Relaxed point defects in SbAs4Ga5 (I-4)

Each is one defect in a periodic cell, named by the atoms that it adds and removes. Nearby atoms may have rearranged, and its site needn't be the most stable one. Unless it was free, the lattice is the bulk crystal's, which may come from another functional.

Ga in place of one As atom (As39Ga51Sb10, charge -2), relaxed in r2SCAN+rVV10:
100
Lattice="9.0684 -9.0684 5.7385 13.6026 4.5342 2.8692 0 9.0684 11.4769" pbc="T T T"
As 6.307 -0.904 2.872
As 2.782 0.899 2.866
As 8.156 2.762 2.852
Ga 10.979 -0.952 4.222
Ga 7.193 0.95 4.208
Ga 9.061 -4.54 4.332
Ga 9.057 4.535 4.306
Ga 5.48 -2.637 4.401
Ga 12.646 2.647 4.4
Ga 3.515 2.639 4.462
As 12.71 -1.788 5.742
Sb 9.081 0.008 5.729
As 5.462 1.769 5.703
As 14.51 1.787 5.735
Ga 1.778 3.628 5.737
As 10.845 3.643 5.747
As 7.277 5.443 5.746
As 10.848 -5.443 5.766
As 7.273 -3.632 5.755
Ga 2.588 5.461 6.994
Ga 15.483 -5.457 7.072
Ga 11.713 -3.578 7.111
Ga 6.398 3.574 7.077
Ga 15.476 3.611 7.086
Ga 11.738 5.497 7.084
Ga 17.165 -1.888 7.246
Ga 4.536 0.027 7.177
Ga 13.6 0.006 7.172
Ga 10.014 -7.168 7.313
Ga 8.125 -1.877 7.259
Ga 10.025 1.899 7.265
Sb 13.6 -4.57 8.62
Sb 22.666 -4.511 8.634
As 9.946 -2.76 8.597
As 19.012 -2.758 8.584
As 6.31 -0.906 8.613
As 15.376 -0.903 8.616
As 11.812 0.89 8.617
As 8.159 2.76 8.594
As 17.226 2.771 8.604
Sb 4.508 4.57 8.579
Sb 13.608 4.562 8.648
As 0.924 6.334 8.611
As 9.983 6.315 8.61
Ga 10.965 -0.979 9.946
Ga 20.01 -0.975 9.943
Ga 7.185 0.953 9.948
Ga 16.249 0.959 9.951
Ga 9.076 4.531 10.04
Ga 1.869 8.124 9.965
Ga 10.986 8.129 9.951
Ga 9.129 -4.571 10.092
Ga 14.528 -2.648 10.13
Ga 12.654 2.645 10.108
Ga 3.592 2.656 10.1
Ga 5.501 6.396 10.122
Ga 14.599 6.521 10.123
As 3.636 7.272 11.45
As 21.733 -1.751 11.466
As 12.711 -1.746 11.494
Sb 9.068 -0.011 11.478
Sb 18.131 0.003 11.482
As 5.442 1.787 11.463
As 14.515 1.809 11.469
As 10.854 3.628 11.485
As 7.308 5.445 11.493
As 16.347 5.43 11.495
As 12.685 7.26 11.492
Sb 9.079 9.055 11.486
Ga 6.432 3.582 12.816
Ga 15.507 3.596 12.828
Ga 11.686 5.498 12.837
Ga 13.615 0.027 12.895
Ga 4.516 9.048 12.899
Ga 13.595 9.076 12.882
Ga 17.189 -1.894 13.008
Ga 10.021 1.887 13.001
Ga 19.08 1.901 13.023
Ga 8.124 7.175 13.024
Ga 10.021 10.965 13.003
As 20.883 0.916 14.328
Sb 4.533 4.54 14.34
Sb 13.594 4.535 14.346
As 15.381 8.168 14.329
As 15.38 -0.905 14.353
As 11.825 0.906 14.358
As 8.164 2.753 14.35
As 17.217 2.752 14.358
As 9.963 6.307 14.378
As 11.828 9.976 14.35
Ga 16.251 0.942 15.702
Ga 16.238 10.02 15.677
Ga 18.147 4.54 15.772
Ga 12.648 2.645 15.882
Ga 21.724 2.619 15.875
Ga 14.553 6.437 15.853
As 14.509 1.776 17.218
As 19.923 3.631 17.217
As 16.358 5.448 17.19
Ga 20.775 5.483 18.565
